Relaxed surfaces of BaIn2O4 (Fd-3m)

Miller indices refer to the conventional cell with roughly a = 9.7 Å. A slab's termination, or an adsorbate's site, needn't be the most stable one. Unless it was free, the lattice is the bulk crystal's, which may come from another functional.

A (311) slab (8 Ba, 16 In and 32 O atoms), relaxed in r2SCAN with the first 22 atoms held:
56
Lattice="6.8267 0 0 -3.4133 11.3208 0 0 0 27.4436" pbc="T T F"
In 1.707 2.573 11.728
In 0 8.233 11.728
In 3.413 8.233 11.728
Ba 5.12 0.515 12.092
O -1.707 9.598 12.14
O 1.707 9.419 12.519
O 0.297 4.027 12.646
O 3.117 4.027 12.646
In 1.707 5.66 13.184
O 0.297 7.294 13.722
O 3.117 7.294 13.722
O 1.707 1.901 13.848
O 5.12 1.723 14.228
Ba -1.707 10.806 14.275
In 0 3.087 14.639
In 3.413 3.087 14.639
In 1.707 8.748 14.639
Ba -1.707 6.69 15.003
O 1.707 4.452 15.051
O 5.12 4.274 15.43
O 0.297 10.202 15.557
O 3.117 10.202 15.557
O 3.441 7.221 7.854
Ba 1.762 9.625 8.069
O 5.119 0.669 8.311
O 1.696 0.671 8.386
In -0.025 1.878 8.915
In 3.462 1.877 8.928
Ba 1.781 5.693 8.96
In -1.984 7.996 9.018
O 5.164 3.235 9.114
O 1.804 3.283 9.495
O -0.308 9.108 9.53
O 3.523 9.449 9.861
In -1.735 10.867 10.309
O 3.075 1.084 10.881
O 0.326 1.177 10.891
O -1.743 7.04 10.892
O 1.693 6.849 11.149
Ba 5.125 4.519 11.288
In 5.094 0.433 16.165
O -0.222 1.954 16.591
O 1.641 8.031 16.605
O 3.646 2.064 16.685
In 5.188 3.42 17.418
O 4.394 7.422 17.357
In 3.399 9.271 17.451
Ba 1.998 5.74 17.551
In 0.155 9.228 17.692
O -1.641 10.318 17.919
O 1.803 10.577 18.056
Ba 1.66 1.467 18.188
O -0.063 4.497 18.22
O 4.044 4.687 18.671
In -1.318 6.175 18.702
O 0.129 7.546 18.962

A (100) slab (12 Ba, 24 In and 48 O atoms), relaxed in r2SCAN with the first 30 atoms held:
84
Lattice="6.8267 0 0 0 13.6534 0 0 0 30.2816" pbc="T T F"
Ba 3.413 5.12 12.727
Ba 3.413 11.947 12.727
O 1.41 1.707 13.724
O 5.417 1.707 13.724
O 1.41 8.533 13.724
O 5.417 8.533 13.724
In 0 0 13.934
In 0 3.413 13.934
In 0 6.827 13.934
In 0 10.24 13.934
O 1.41 5.12 14.144
O 5.417 5.12 14.144
O 1.41 11.947 14.144
O 5.417 11.947 14.144
Ba 3.413 1.707 15.141
Ba 3.413 8.533 15.141
O 0 3.71 16.138
O 0 6.53 16.138
O 0 10.537 16.138
O 0 13.357 16.138
In 1.707 5.12 16.348
In 5.12 5.12 16.348
In 1.707 11.947 16.348
In 5.12 11.947 16.348
O 3.413 3.71 16.557
O 3.413 6.53 16.557
O 3.413 10.537 16.557
O 3.413 13.357 16.557
Ba 0 1.707 17.554
Ba 0 8.533 17.554
Ba 0.087 1.48 7.837
O 1.388 13.147 8.417
O 2.204 5.231 8.835
O 4.832 5.059 8.998
O 4.722 1.616 9.112
O 4.214 11.891 9.1
In 3.163 0.124 9.216
O 1.84 2.156 9.347
In 3.445 3.551 9.303
In 3.516 6.793 9.253
O 4.941 8.435 9.334
O 2.022 8.571 9.309
In 3.516 9.988 9.33
Ba 6.677 11.803 9.942
Ba 0.133 5.201 10.11
O 3.274 0.363 11.32
O 3.48 3.062 11.402
O 3.423 7.139 11.385
In 5.122 1.679 11.536
In 1.614 1.767 11.535
In 1.687 8.522 11.528
O 3.461 9.866 11.46
O 6.755 0.229 11.612
In 5.202 8.486 11.55
O 6.781 3.161 11.717
O 0.034 10.004 11.706
O 0.034 7.082 11.755
O 1.879 11.947 18.471
O 1.991 5.119 18.632
O 4.935 5.119 18.587
In 3.475 3.463 18.745
In 3.475 6.777 18.744
In 3.365 10.33 18.744
O 4.855 11.947 18.664
In 3.365 13.563 18.745
O 2.102 1.785 18.796
O 2.102 8.454 18.797
O 4.781 1.591 18.968
O 4.781 8.65 18.969
Ba 0.019 5.121 20.296
Ba 0.223 11.946 20.419
In 1.855 1.806 20.911
In 1.856 8.434 20.911
O 2.636 10.312 20.903
O 2.636 13.582 20.903
O 3.54 3.068 21.015
O 3.541 7.172 21.015
In 5.123 1.687 21.065
In 5.123 8.552 21.066
O 0.101 2.749 21.19
O 0.102 7.492 21.192
O 5.668 10.304 21.845
O 5.669 13.589 21.845
Ba 3.902 11.946 22.461

A (311) slab (16 Ba, 32 In and 64 O atoms), relaxed in r2SCAN with the first 42 atoms held:
112
Lattice="11.8241 0 0 3.9414 13.0721 0 0 0 27.4436" pbc="T T F"
Ba 4.927 0.297 11.902
O 8.054 2.919 11.855
Ba 6.897 6.833 11.902
O 10.025 9.455 11.855
In 8.868 0.891 12.266
In 3.941 4.159 12.266
In 9.853 4.159 12.266
In 10.839 7.427 12.266
In 5.912 10.695 12.266
In 11.824 10.695 12.266
Ba 0.985 1.485 12.63
Ba 2.956 8.022 12.63
O 11.653 5.399 12.678
O 13.624 11.935 12.678
O 10.496 2.183 13.057
O 12.467 8.719 13.057
O 4.927 2.389 13.184
O 5.741 5.09 13.184
O 6.897 8.925 13.184
O 7.712 11.626 13.184
In 6.897 3.268 13.722
In 8.868 9.804 13.722
O 8.054 1.446 14.26
O 8.868 4.147 14.26
O 10.025 7.983 14.26
O 10.839 10.683 14.26
O 3.298 4.353 14.386
O 5.269 10.889 14.386
O 2.142 1.137 14.766
Ba 12.809 5.051 14.813
O 4.113 7.673 14.766
Ba 14.78 11.587 14.813
In 3.941 2.377 15.177
In 9.853 2.377 15.177
In 4.927 5.645 15.177
In 5.912 8.913 15.177
In 11.824 8.913 15.177
In 6.897 12.181 15.177
Ba 8.868 6.239 15.541
Ba 10.839 12.775 15.541
O 5.741 3.617 15.589
O 7.712 10.153 15.589
O 8.063 1.138 8.44
In 7.464 6.71 8.371
O 11.111 10.896 8.437
Ba 10.528 2.016 8.603
O 8.358 4.918 8.592
O 9.236 7.651 8.574
Ba 12.659 8.838 8.642
O 1.116 1.41 8.868
O 2.028 4.671 8.922
O 4.062 11.28 8.927
O 3.262 7.928 8.972
O 5.805 7.241 9.315
In 3.678 5.935 9.444
In 4.774 9.345 9.433
In 12.092 12.408 9.397
In 2.703 2.67 9.493
Ba 6.887 2.941 9.51
Ba 9.086 10.099 9.501
In 5.735 12.584 9.499
In 10.038 5.895 9.572
O 3.576 0.738 9.82
O 4.567 4.041 10.019
O 6.564 10.515 9.987
O 10.872 4.075 10.257
O 11.763 6.926 10.254
O 9.922 0.357 10.396
O 13.035 10.505 10.431
In 12.797 5.038 10.827
In 14.816 11.576 10.88
O 2.95 5.9 11.439
O 4.224 9.72 11.437
O 11.205 12.65 11.413
O 2.138 3.298 11.465
O 9.213 6.144 11.547
O 4.933 12.4 11.481
O 6.553 6.929 15.896
O 4.561 0.422 16.031
O 10.833 0.672 15.963
O 11.542 3.352 16.006
O 12.815 7.172 16.005
O 13.628 9.774 15.978
In 0.95 1.497 16.564
In 2.968 8.034 16.617
O 2.731 2.567 17.013
O 5.843 12.715 17.048
O 4.003 6.146 17.189
O 4.894 8.997 17.186
O 11.199 9.031 17.425
O 9.201 2.557 17.457
O 12.19 12.334 17.624
In 10.03 0.489 17.945
Ba 6.679 2.973 17.942
In 5.728 7.178 17.872
Ba 8.879 10.131 17.934
In 3.674 0.664 18.046
In 10.992 3.727 18.011
In 12.087 7.137 17.999
In 13.063 10.402 17.951
O 9.961 5.831 18.129
O 11.704 1.792 18.517
O 12.504 5.144 18.472
O 13.737 8.401 18.522
O 14.649 11.662 18.576
Ba 3.107 4.234 18.802
Ba 5.237 11.056 18.84
O 6.53 5.421 18.87
O 7.408 8.154 18.852
O 4.655 2.176 19.006
O 7.702 11.934 19.004
In 8.301 6.362 19.073

A (310) slab (14 Ba, 28 In and 56 O atoms), relaxed in r2SCAN with the first 38 atoms held:
98
Lattice="9.6544 0 0 0 15.2649 0 0 0 26.12" pbc="T T F"
In 4.827 0 11.086
In 0 7.632 11.086
O 7.45 7.367 11.218
O 7.031 15 11.218
O 4.618 2.157 11.584
O 0.21 9.79 11.584
In 2.414 2.29 11.849
Ba 3.62 6.106 11.849
In 2.414 9.922 11.849
Ba 1.207 13.738 11.849
O 0.21 2.422 12.114
O 4.618 10.055 12.114
O 7.45 4.845 12.479
O 7.031 12.477 12.479
In 0 4.579 12.612
In 4.827 12.212 12.612
O 2.204 4.314 12.745
O 2.623 11.947 12.745
O 9.445 6.737 13.11
O 5.037 14.369 13.11
Ba 6.034 3.053 13.375
In 7.241 6.869 13.375
Ba 8.448 10.685 13.375
In 7.241 14.502 13.375
O 5.037 7.002 13.641
O 9.445 14.634 13.641
O 2.204 1.792 14.006
O 2.623 9.424 14.006
In 0 1.526 14.139
In 4.827 9.159 14.139
O 7.45 1.261 14.271
O 7.031 8.894 14.271
O 0.21 3.684 14.637
O 4.618 11.316 14.637
Ba 3.62 0 14.902
In 2.414 3.816 14.902
Ba 1.207 7.632 14.902
In 2.414 11.449 14.902
O 2.609 6.355 8.224
O 2.218 13.987 8.224
In 4.651 6.554 8.361
In 0.176 14.186 8.361
O 0.645 1.02 8.486
O 6.648 6.688 8.503
O 4.182 8.653 8.486
O 7.834 14.32 8.503
Ba 1.038 4.468 8.565
Ba 3.79 12.1 8.565
In 2.628 0.774 8.949
In 2.2 8.406 8.949
O 4.705 0.961 9.057
O 0.122 8.593 9.057
O 6.937 3.479 9.515
O 7.544 11.111 9.515
O 2.679 2.934 9.696
In 4.875 3.045 9.679
O 2.148 10.567 9.696
In 9.607 10.678 9.679
Ba 8.276 1.494 9.94
Ba 6.205 9.126 9.94
O 4.89 5.16 10.014
O 9.592 12.792 10.014
In 7.207 5.459 10.191
In 7.274 13.091 10.191
O 9.516 5.464 10.529
O 4.966 13.096 10.529
O 2.669 0.291 11.081
O 2.158 7.924 11.081
O 4.608 4.067 15.118
O 0.219 11.7 15.118
In 4.861 6.138 15.695
O 7.014 6.384 15.656
In 9.621 13.771 15.695
O 7.467 14.017 15.656
O 2.596 5.769 15.95
O 2.231 13.402 15.95
O 9.542 0.643 16.303
In 7.325 0.831 16.302
O 4.94 8.275 16.303
In 7.157 8.464 16.302
O 5.257 0.905 16.656
Ba 8.66 4.797 16.693
O 9.224 8.537 16.656
Ba 5.822 12.43 16.693
In 5.111 2.997 16.929
In 9.371 10.63 16.929
O 2.883 2.839 16.951
O 1.944 10.471 16.951
O 7.237 2.801 17.138
O 7.244 10.433 17.138
In 2.718 4.81 17.835
O 4.755 5.009 17.793
In 2.109 12.443 17.835
O 0.072 12.642 17.793
Ba 0.966 1.85 18.173
Ba 3.861 9.483 18.173
O 0.909 4.353 18.528
O 3.919 11.986 18.528

A (210) slab (20 Ba, 40 In and 80 O atoms), relaxed in r2SCAN with the first 54 atoms held:
140
Lattice="11.8241 0 0 -3.9414 17.6264 0 0 0 26.5939" pbc="T T F"
O 6.726 2.05 11.397
O -1.157 10.863 11.397
O 3.127 6.304 11.584
O 7.069 15.117 11.584
In 5.912 0 11.678
In 1.971 4.407 11.678
In -1.971 8.813 11.678
In 5.912 13.22 11.678
O 0.814 2.51 11.772
O 4.756 11.323 11.772
O 9.039 6.763 11.959
O 1.157 15.576 11.959
Ba 1.971 8.373 12.218
Ba 5.912 17.186 12.218
O 3.941 3.755 12.476
O 7.883 12.568 12.476
O 10.196 3.602 12.663
O 2.313 12.415 12.663
In -0.985 5.729 12.757
In 4.927 5.729 12.757
In -2.956 14.542 12.757
In 2.956 14.542 12.757
O -0.342 7.855 12.851
O 3.599 16.669 12.851
O 5.912 7.702 13.039
O -1.971 16.515 13.039
Ba 7.883 3.085 13.297
Ba 0 11.898 13.297
O 0.814 4.694 13.555
O 4.756 13.507 13.555
O 5.098 0.134 13.743
O 9.039 8.948 13.743
In 0 2.644 13.837
In 7.883 7.051 13.837
In 3.941 11.457 13.837
In 0 15.864 13.837
O 6.726 5.154 13.93
O -1.157 13.967 13.93
O 11.01 0.594 14.118
O 3.127 9.407 14.118
Ba 3.941 2.203 14.376
Ba 7.883 11.016 14.376
O 9.853 6.399 14.635
O 1.971 15.212 14.635
O 4.284 6.246 14.822
O 8.225 15.059 14.822
In -0.985 8.373 14.916
In 4.927 8.373 14.916
In -2.956 17.186 14.916
In 2.956 17.186 14.916
O 1.628 1.686 15.01
O 5.57 10.499 15.01
O 7.883 1.533 15.197
O 0 10.346 15.197
O 9.2 7.454 7.99
O 1.355 16.227 7.965
Ba 2.497 2.269 8.103
O 2.339 7.21 8.538
In 5.611 0.426 8.605
O 6.138 2.421 8.615
In 9.424 9.322 8.6
O 6.313 16.084 8.56
O 0.234 2.128 8.679
Ba -0.128 6.569 8.665
O -1.715 11.257 8.654
Ba 3.933 15.219 8.666
In 11.176 0.259 8.835
In 3.295 9.041 8.789
O 4.158 10.844 8.923
O 4.976 7.765 9.246
O -2.898 16.729 9.301
O 3.139 4.023 9.65
In 3.868 6.082 9.616
O 1.229 12.525 9.648
In 7.844 14.891 9.632
In 8.019 1.983 9.729
O 9.073 3.773 9.669
Ba 7.849 6.021 9.674
In 0.117 10.756 9.738
Ba 0.045 14.679 9.676
O -0.702 8.697 9.81
O 7.106 12.915 9.753
O 3.33 17.539 9.814
O 4.331 0.991 10.289
O 9.965 1.217 10.285
O 1.985 9.913 10.302
O 8.352 9.735 10.409
In 3.08 11.897 10.518
In 8.899 11.955 10.52
In 5.019 3.122 10.571
In 10.916 3.177 10.585
O 5.617 5.145 10.665
O -2.214 14.027 10.676
O 0.083 5.126 10.785
O 3.983 13.959 10.799
Ba 5.948 9.388 10.883
Ba 2.024 0.395 11.202
Ba 1.924 5.736 15.418
Ba 5.958 14.656 15.666
O 6.721 7.433 15.829
O -1.12 16.257 15.772
O 10.928 2.846 15.895
In 5.903 5.403 16.009
In 1.951 9.794 16.004
O 3.061 11.588 15.956
In 9.86 0.936 16.094
In -2.021 14.201 16.068
O 4.619 16.693 16.208
O 5.05 3.405 16.298
O 0.843 7.845 16.295
O 9.067 12.044 16.303
O -0.055 0.245 16.837
O 5.907 0.521 16.789
O -1.901 9.23 16.77
In 6.941 2.427 16.85
O 7.536 4.432 16.95
Ba 9.98 4.959 16.938
O 3.894 8.993 16.949
In -0.896 11.254 16.871
O -0.277 13.23 16.913
Ba 2.152 13.841 16.902
In 0.936 2.097 16.973
In 4.925 10.924 16.967
O 1.541 4.127 17.289
O 5.486 12.865 17.334
O 8.353 14.291 17.692
In 3.546 3.658 17.77
In 7.535 12.464 17.8
O 8.522 1.394 17.945
O 4.319 5.571 17.919
Ba 7.883 8.265 17.909
Ba -0.083 17.044 17.936
O 2.831 1.767 18.044
In -0.397 8.397 17.992
O 0.697 10.138 17.98
In 3.545 17.238 17.992
O 6.797 10.526 18.055
Ba 3.016 7.411 18.536
O 2.292 15.832 18.574
O -1.541 6.945 18.659

A (210) slab (10 Ba, 20 In and 40 O atoms), relaxed in r2SCAN with the first 28 atoms held:
70
Lattice="9.6544 0 0 -4.8272 10.7939 0 0 0 26.3355" pbc="T T F"
O 4.618 2.065 11.138
O 2.204 7.837 11.326
In 2.414 2.159 11.419
In 0 7.556 11.419
O -2.204 7.274 11.513
O 0.21 2.253 11.701
Ba 3.62 5.937 11.959
O 0.21 9.621 12.218
O 7.45 4.599 12.405
In 0 4.318 12.499
In 2.414 9.715 12.499
O 2.204 4.036 12.593
O 4.618 9.808 12.78
Ba 6.034 2.698 13.039
O -0.21 6.383 13.297
O 2.204 1.361 13.485
In 0 1.079 13.578
In -2.414 6.476 13.578
O 7.45 0.798 13.672
O 5.037 6.57 13.86
Ba -1.207 10.254 14.118
O 0.21 3.144 14.376
O 2.623 8.916 14.564
In 2.414 3.238 14.658
In 4.827 8.635 14.658
O -2.623 8.354 14.751
O 4.618 3.332 14.939
Ba 1.207 7.016 15.197
O 0.882 2.121 7.762
In 2.684 1.597 8.35
O 2.7 6.666 8.347
O 4.734 1.402 8.402
Ba 1.017 4.804 8.393
In 4.725 6.844 8.538
O -2.927 6.947 8.686
O 4.227 8.899 8.971
In 2.23 8.595 9.339
Ba 8.593 1.508 9.355
O 7.122 3.544 9.41
In 5.04 3.279 9.477
O 0.149 8.774 9.523
O 2.823 3.383 9.572
O 5.065 5.31 10.092
In 4.882 0.029 10.239
O 2.654 0.416 10.169
In -2.358 5.509 10.226
Ba -3.477 9.134 10.485
O 2.19 10.627 10.496
O -0.115 5.498 10.586
In 7.347 0.011 15.644
O 4.683 10.646 15.619
In 4.887 5.344 15.719
O 6.995 5.599 15.728
O 2.658 5.073 16.074
O 0.396 10.712 16.193
O 2.913 1.931 16.539
In 5.082 2.096 16.606
Ba -0.979 3.876 16.605
O 7.137 1.879 16.655
O 4.962 7.412 16.699
In -2.511 7.55 16.695
O -0.464 7.237 17.055
Ba 1.095 0.532 17.67
In 2.699 3.681 17.732
O 4.726 3.987 17.748
In -0.063 9.227 17.666
O -2.118 9.356 17.873
O 1.879 9.003 18.167
O 0.9 3.203 18.373
Ba 3.217 7.169 18.392
